Relaxed structures: Im-3m Na(110) on Pna21 MgSiN2(010)

9 cells of Na(110) on 4 of MgSiN2(010), with [1-12] along [001]; the film is strained by −2.9% and −3.2% in the plane and +2.5% along its normal. The learned potential PET-MAD placed the film on the substrate, for up to three pairs of terminations. DFT then relaxed up to 6 Å on each side of the interface, with the rest of the substrate held and the rest of the film rigid, and the same atoms of each slab alone.

The interface (Mg48N96Na36Si48), relaxed in r2SCAN+rVV10:
228
Lattice="9.9478 0 0 0 10.5218 0 0 0 43.2" pbc="T T F"
N 2.893 2.103 7.015
N 7.867 2.103 7.015
N 2.893 7.364 7.015
N 7.867 7.364 7.015
Mg 4.916 2.171 7.171
Mg 9.89 2.171 7.171
Mg 4.916 7.432 7.171
Mg 9.89 7.432 7.171
N 0.722 0.272 7.411
N 5.696 0.272 7.411
N 0.722 5.533 7.411
N 5.696 5.533 7.411
Si 2.347 0.647 7.508
Si 7.321 0.647 7.508
Si 2.347 5.908 7.508
Si 7.321 5.908 7.508
N 3.202 4.99 8.638
N 8.176 4.99 8.638
N 3.202 10.251 8.638
N 8.176 10.251 8.638
Mg 2.475 3.116 8.749
Mg 7.449 3.116 8.749
Mg 2.475 8.377 8.749
Mg 7.449 8.377 8.749
Si 4.932 4.886 8.81
Si 9.906 4.886 8.81
Si 4.932 10.147 8.81
Si 9.906 10.147 8.81
N 0.377 3.203 8.992
N 5.351 3.203 8.992
N 0.377 8.464 8.992
N 5.351 8.464 8.992
N 0.383 0.575 10.231
N 5.356 0.575 10.231
N 0.383 5.836 10.231
N 5.356 5.836 10.231
Si 4.906 2.266 10.408
Si 9.88 2.266 10.408
Si 4.906 7.527 10.408
Si 9.88 7.527 10.408
Mg 2.491 0.452 10.473
Mg 7.465 0.452 10.473
Mg 2.491 5.713 10.473
Mg 7.465 5.713 10.473
N 3.179 2.385 10.602
N 8.153 2.385 10.602
N 3.179 7.646 10.602
N 8.153 7.646 10.602
N 0.697 2.888 11.836
N 5.67 2.888 11.836
N 0.697 8.149 11.836
N 5.67 8.149 11.836
Si 2.422 3 12.031
Si 7.396 3 12.031
Mg 4.971 4.82 12.014
Mg 9.945 4.82 12.014
Si 2.422 8.261 12.031
Si 7.396 8.261 12.031
Mg 4.971 10.081 12.014
Mg 9.945 10.081 12.014
N 2.87 4.688 12.223
N 7.843 4.688 12.223
N 2.87 9.949 12.223
N 7.843 9.949 12.223
N 2.87 2.057 13.443
N 7.843 2.057 13.443
N 2.87 7.318 13.443
N 7.843 7.318 13.443
Si 2.422 0.37 13.636
Si 7.396 0.37 13.636
Si 2.422 5.631 13.636
Si 7.396 5.631 13.636
Mg 4.971 2.189 13.653
Mg 9.945 2.189 13.653
Mg 4.971 7.45 13.653
Mg 9.945 7.45 13.653
N 0.694 0.257 13.828
N 5.667 0.257 13.828
N 0.694 5.518 13.828
N 5.667 5.518 13.828
N 3.181 5.004 15.061
N 8.154 5.004 15.061
N 3.181 10.265 15.061
N 8.154 10.265 15.061
Mg 2.485 3.072 15.237
Mg 7.458 3.072 15.237
Mg 2.485 8.333 15.237
Mg 7.458 8.333 15.237
Si 4.909 4.891 15.253
Si 9.883 4.891 15.253
Si 4.909 10.152 15.253
Si 9.883 10.152 15.253
N 0.383 3.204 15.446
N 5.357 3.204 15.446
N 0.383 8.464 15.446
N 5.357 8.464 15.446
N 0.383 0.573 16.666
N 5.357 0.573 16.666
N 0.383 5.834 16.666
N 5.357 5.834 16.666
Mg 2.485 0.441 16.876
Mg 7.458 0.441 16.876
Si 4.909 2.261 16.859
Si 9.883 2.261 16.859
Mg 2.485 5.702 16.876
Mg 7.458 5.702 16.876
Si 4.909 7.522 16.859
Si 9.883 7.522 16.859
N 3.181 2.373 17.051
N 8.154 2.373 17.051
N 3.181 7.634 17.051
N 8.154 7.634 17.051
N 0.694 2.888 18.284
N 5.667 2.888 18.284
N 0.694 8.148 18.284
N 5.667 8.148 18.284
Si 2.422 3 18.476
Si 7.396 3 18.476
Mg 4.971 4.82 18.459
Mg 9.945 4.82 18.459
Si 2.422 8.261 18.476
Si 7.396 8.261 18.476
Mg 4.971 10.081 18.459
Mg 9.945 10.081 18.459
N 2.87 4.688 18.669
N 7.843 4.688 18.669
N 2.87 9.949 18.669
N 7.843 9.949 18.669
N 2.87 2.057 19.889
N 7.843 2.057 19.889
N 2.87 7.318 19.889
N 7.843 7.318 19.889
Si 2.424 0.37 20.089
Si 7.397 0.365 20.08
Mg 0.003 2.191 20.104
Mg 4.967 2.18 20.096
Si 2.424 5.628 20.086
Si 7.398 5.635 20.088
Mg 9.941 7.449 20.099
Mg 4.981 7.452 20.107
N 5.666 0.246 20.271
N 0.696 0.26 20.28
N 0.693 5.519 20.287
N 5.669 5.517 20.271
N 3.183 5.004 21.508
N 8.149 5.022 21.527
N 3.171 10.269 21.524
N 8.163 10.267 21.498
Mg 7.456 3.092 21.635
Mg 2.488 8.331 21.646
Mg 2.487 3.072 21.688
Si 4.911 4.887 21.695
Si 9.878 4.902 21.717
Mg 7.472 8.336 21.705
Si 4.901 10.152 21.699
Si 9.89 10.156 21.706
N 0.384 3.211 21.902
N 5.354 3.2 21.884
N 0.386 8.464 21.891
N 5.364 8.467 21.919
N 0.381 0.566 23.137
N 5.355 0.6 23.076
N 0.366 5.843 23.142
N 5.384 5.808 23.104
Mg 7.42 0.469 23.282
Si 4.897 2.259 23.295
Si 9.915 2.261 23.323
Mg 2.446 5.68 23.345
Si 4.945 7.485 23.325
Si 9.895 7.535 23.32
Mg 2.516 0.474 23.42
Mg 7.484 5.76 23.397
N 3.186 2.378 23.516
N 8.165 2.357 23.459
N 3.195 7.562 23.454
N 8.187 7.659 23.54
Si 7.314 3.236 24.608
Si 2.413 8.512 24.602
N 0.696 2.881 24.747
N 5.672 2.915 24.717
N 0.752 8.256 24.702
N 5.672 8.015 24.785
Mg 5.216 10.041 24.846
Si 2.409 3.111 24.907
Mg 0.016 4.799 24.945
Mg 4.864 4.853 24.893
Mg 9.683 10.097 24.891
Si 7.383 8.337 24.962
N 7.602 10.038 25.047
N 2.826 4.751 25.102
N 3.134 9.899 25.115
N 7.888 4.67 25.196
Na 4.645 2.371 26.909
Na 7.391 6.244 26.969
Na 0.306 7.751 27.033
Na 4.6 7.894 26.955
Na 0.6 2.305 27.087
Na 2.539 10.49 27.242
Na 2.64 5.087 27.372
Na 7.64 10.284 27.38
Na 7.673 3.439 27.616
Na 9.444 5.439 30.024
Na 5.882 1.144 30.118
Na 5.755 4.694 30.097
Na 2.583 3.175 30.209
Na 2.716 6.928 30.191
Na 6.076 8.161 30.165
Na 9.476 9.027 30.177
Na 9.248 1.899 30.296
Na 2.753 10.281 30.427
Na 1.014 0.944 33.162
Na 4.33 2.113 33.162
Na 7.646 3.282 33.162
Na 1.014 4.451 33.162
Na 4.33 5.62 33.162
Na 7.646 6.79 33.162
Na 1.014 7.958 33.162
Na 4.33 9.128 33.162
Na 7.646 10.297 33.162
Na 5.986 0.942 36.112
Na 9.302 2.111 36.112
Na 2.67 3.28 36.112
Na 5.986 4.449 36.112
Na 9.302 5.619 36.112
Na 2.67 6.788 36.112
Na 5.986 7.957 36.112
Na 9.302 9.126 36.112
Na 2.67 10.295 36.112

The strained slab of Im-3m Na(110) alone (Na36), relaxed in r2SCAN+rVV10:
36
Lattice="9.9478 0 0 0 10.5218 0 0 0 22.4" pbc="T T F"
Na 1.005 0.916 6.753
Na 4.321 2.085 6.753
Na 7.637 3.254 6.753
Na 1.005 4.423 6.753
Na 4.321 5.592 6.753
Na 7.637 6.761 6.753
Na 1.005 7.93 6.753
Na 4.321 9.1 6.753
Na 7.637 10.269 6.753
Na 5.982 0.919 9.711
Na 9.297 2.088 9.711
Na 2.666 3.257 9.711
Na 5.982 4.426 9.711
Na 9.297 5.595 9.711
Na 2.666 6.764 9.711
Na 5.982 7.933 9.711
Na 9.297 9.102 9.711
Na 2.666 10.271 9.711
Na 1.009 0.925 12.697
Na 4.325 2.094 12.697
Na 7.641 3.263 12.697
Na 1.009 4.432 12.697
Na 4.325 5.602 12.697
Na 7.641 6.771 12.697
Na 1.009 7.94 12.697
Na 4.325 9.109 12.697
Na 7.641 10.278 12.697
Na 5.981 0.923 15.647
Na 9.297 2.092 15.647
Na 2.665 3.261 15.647
Na 5.981 4.431 15.647
Na 9.297 5.6 15.647
Na 2.665 6.769 15.647
Na 5.981 7.938 15.647
Na 9.297 9.107 15.647
Na 2.665 10.276 15.647

The interface (Mg48N96Na36Si48), relaxed in r2SCAN+rVV10:
228
Lattice="9.9478 0 0 0 10.5218 0 0 0 43.2" pbc="T T F"
N 0.668 2.891 7.007
N 5.642 2.891 7.007
N 0.668 8.152 7.007
N 5.642 8.152 7.007
Mg 4.923 4.757 7.162
Mg 9.897 4.757 7.162
Mg 4.923 10.018 7.162
Mg 9.897 10.018 7.162
N 2.91 4.677 7.429
N 7.883 4.677 7.429
N 2.91 9.938 7.429
N 7.883 9.938 7.429
Si 2.206 3.144 7.487
Si 7.18 3.144 7.487
Si 2.206 8.405 7.487
Si 7.18 8.405 7.487
N 2.884 2.048 8.611
N 7.857 2.048 8.611
N 2.884 7.309 8.611
N 7.857 7.309 8.611
Si 2.416 0.367 8.796
Si 7.39 0.367 8.796
Mg 4.939 2.175 8.779
Mg 9.913 2.175 8.779
Si 2.416 5.628 8.796
Si 7.39 5.628 8.796
Mg 4.939 7.436 8.779
Mg 9.913 7.436 8.779
N 0.69 0.256 8.982
N 5.664 0.256 8.982
N 0.69 5.516 8.982
N 5.664 5.516 8.982
N 3.176 5.019 10.235
N 8.149 5.019 10.235
N 3.176 10.279 10.235
N 8.149 10.279 10.235
Mg 2.484 3.079 10.434
Mg 7.458 3.079 10.434
Si 4.907 4.893 10.414
Si 9.881 4.893 10.414
Mg 2.484 8.339 10.434
Mg 7.458 8.339 10.434
Si 4.907 10.154 10.414
Si 9.881 10.154 10.414
N 0.373 3.203 10.608
N 5.347 3.203 10.608
N 0.373 8.464 10.608
N 5.347 8.464 10.608
N 0.381 0.576 11.828
N 5.354 0.576 11.828
N 0.381 5.836 11.828
N 5.354 5.836 11.828
Mg 2.485 0.441 12.042
Mg 7.458 0.441 12.042
Si 4.909 2.261 12.025
Si 9.883 2.261 12.025
Mg 2.485 5.702 12.042
Mg 7.458 5.702 12.042
Si 4.909 7.522 12.025
Si 9.883 7.522 12.025
N 3.181 2.373 12.217
N 8.154 2.373 12.217
N 3.181 7.634 12.217
N 8.154 7.634 12.217
N 0.694 2.888 13.45
N 5.667 2.888 13.45
N 0.694 8.148 13.45
N 5.667 8.148 13.45
Si 2.422 3 13.642
Si 7.396 3 13.642
Mg 4.971 4.82 13.625
Mg 9.945 4.82 13.625
Si 2.422 8.261 13.642
Si 7.396 8.261 13.642
Mg 4.971 10.081 13.625
Mg 9.945 10.081 13.625
N 2.87 4.688 13.835
N 7.843 4.688 13.835
N 2.87 9.949 13.835
N 7.843 9.949 13.835
N 2.87 2.057 15.055
N 7.843 2.057 15.055
N 2.87 7.318 15.055
N 7.843 7.318 15.055
Si 2.422 0.37 15.248
Si 7.396 0.37 15.248
Si 2.422 5.631 15.248
Si 7.396 5.631 15.248
Mg 4.971 2.189 15.264
Mg 9.945 2.189 15.264
Mg 4.971 7.45 15.264
Mg 9.945 7.45 15.264
N 0.694 0.257 15.44
N 5.667 0.257 15.44
N 0.694 5.518 15.44
N 5.667 5.518 15.44
N 3.181 5.004 16.672
N 8.154 5.004 16.672
N 3.181 10.265 16.672
N 8.154 10.265 16.672
Mg 2.485 3.072 16.848
Mg 7.458 3.072 16.848
Mg 2.485 8.333 16.848
Mg 7.458 8.333 16.848
Si 4.909 4.891 16.865
Si 9.883 4.891 16.865
Si 4.909 10.152 16.865
Si 9.883 10.152 16.865
N 0.383 3.204 17.058
N 5.357 3.204 17.058
N 0.383 8.464 17.058
N 5.357 8.464 17.058
N 0.383 0.573 18.277
N 5.357 0.573 18.277
N 0.383 5.834 18.277
N 5.357 5.834 18.277
Mg 2.485 0.441 18.487
Mg 7.458 0.441 18.487
Si 4.909 2.261 18.47
Si 9.883 2.261 18.47
Mg 2.485 5.702 18.487
Mg 7.458 5.702 18.487
Si 4.909 7.522 18.47
Si 9.883 7.522 18.47
N 3.181 2.373 18.663
N 8.154 2.373 18.663
N 3.181 7.634 18.663
N 8.154 7.634 18.663
N 0.694 2.888 19.895
N 5.667 2.888 19.895
N 0.694 8.148 19.895
N 5.667 8.148 19.895
Si 2.427 2.999 20.088
Si 7.393 3 20.097
Mg 4.97 4.822 20.078
Mg 9.942 4.81 20.058
Si 2.427 8.261 20.089
Si 7.393 8.261 20.098
Mg 4.971 10.084 20.081
Mg 9.94 10.071 20.058
N 2.867 4.687 20.273
N 7.846 4.69 20.291
N 2.868 9.948 20.276
N 7.843 9.951 20.293
N 2.867 2.055 21.495
N 7.833 2.067 21.528
N 2.865 7.317 21.498
N 7.837 7.327 21.529
Si 2.423 0.369 21.688
Si 7.388 0.371 21.706
Mg 4.975 2.198 21.739
Mg 9.937 2.168 21.657
Si 2.424 5.629 21.684
Si 7.391 5.631 21.703
Mg 9.944 7.429 21.66
Mg 4.974 7.459 21.739
N 0.684 0.241 21.872
N 5.665 0.257 21.899
N 0.686 5.498 21.873
N 5.668 5.518 21.892
N 3.178 4.999 23.099
N 8.158 4.999 23.141
N 3.17 10.266 23.11
N 8.156 10.264 23.144
Mg 2.517 3.066 23.319
Si 4.904 4.915 23.337
Si 9.884 4.856 23.294
Mg 2.531 8.327 23.333
Si 9.884 10.125 23.291
Si 4.895 10.181 23.346
Mg 7.403 3.087 23.388
Mg 7.395 8.356 23.38
N 0.411 3.172 23.463
N 5.342 3.234 23.549
N 0.425 8.444 23.47
N 5.335 8.498 23.553
Si 9.747 2.083 24.61
Si 9.749 7.334 24.595
N 0.432 0.509 24.709
N 5.326 0.619 24.734
N 0.438 5.773 24.697
N 5.344 5.878 24.721
Mg 2.49 0.503 24.896
Mg 7.357 0.508 24.931
Mg 2.488 5.748 24.869
Mg 7.376 5.771 24.917
Si 4.778 2.295 24.966
Si 4.793 7.551 24.971
N 3.086 2.386 25.114
N 3.098 7.624 25.13
N 8.23 2.346 25.194
N 8.236 7.627 25.172
Na 9.85 9.496 26.716
Na 4.936 5.28 27.007
Na 5.042 0.03 27.072
Na 6.892 2.918 27.067
Na 0.016 5.512 27.178
Na 7.024 7.952 27.182
Na 2.925 2.788 27.353
Na 2.983 8.016 27.382
Na 9.606 2.016 27.601
Na 1.636 10.427 29.92
Na 8.036 4.419 30.114
Na 8.018 0.737 30.197
Na 4.82 2.135 30.247
Na 1.564 6.854 30.24
Na 1.423 3.437 30.347
Na 4.788 5.631 30.328
Na 8.317 7.861 30.284
Na 4.914 9.068 30.314
Na 3.161 0.961 33.223
Na 9.793 2.131 33.223
Na 6.477 3.3 33.223
Na 3.161 4.469 33.223
Na 9.793 5.638 33.223
Na 6.477 6.807 33.223
Na 3.161 7.976 33.223
Na 9.793 9.145 33.223
Na 6.477 10.314 33.223
Na 8.133 0.963 36.172
Na 4.817 2.132 36.172
Na 1.502 3.302 36.172
Na 8.133 4.471 36.172
Na 4.817 5.64 36.172
Na 1.502 6.809 36.172
Na 8.133 7.978 36.172
Na 4.817 9.147 36.172
Na 1.502 10.316 36.172
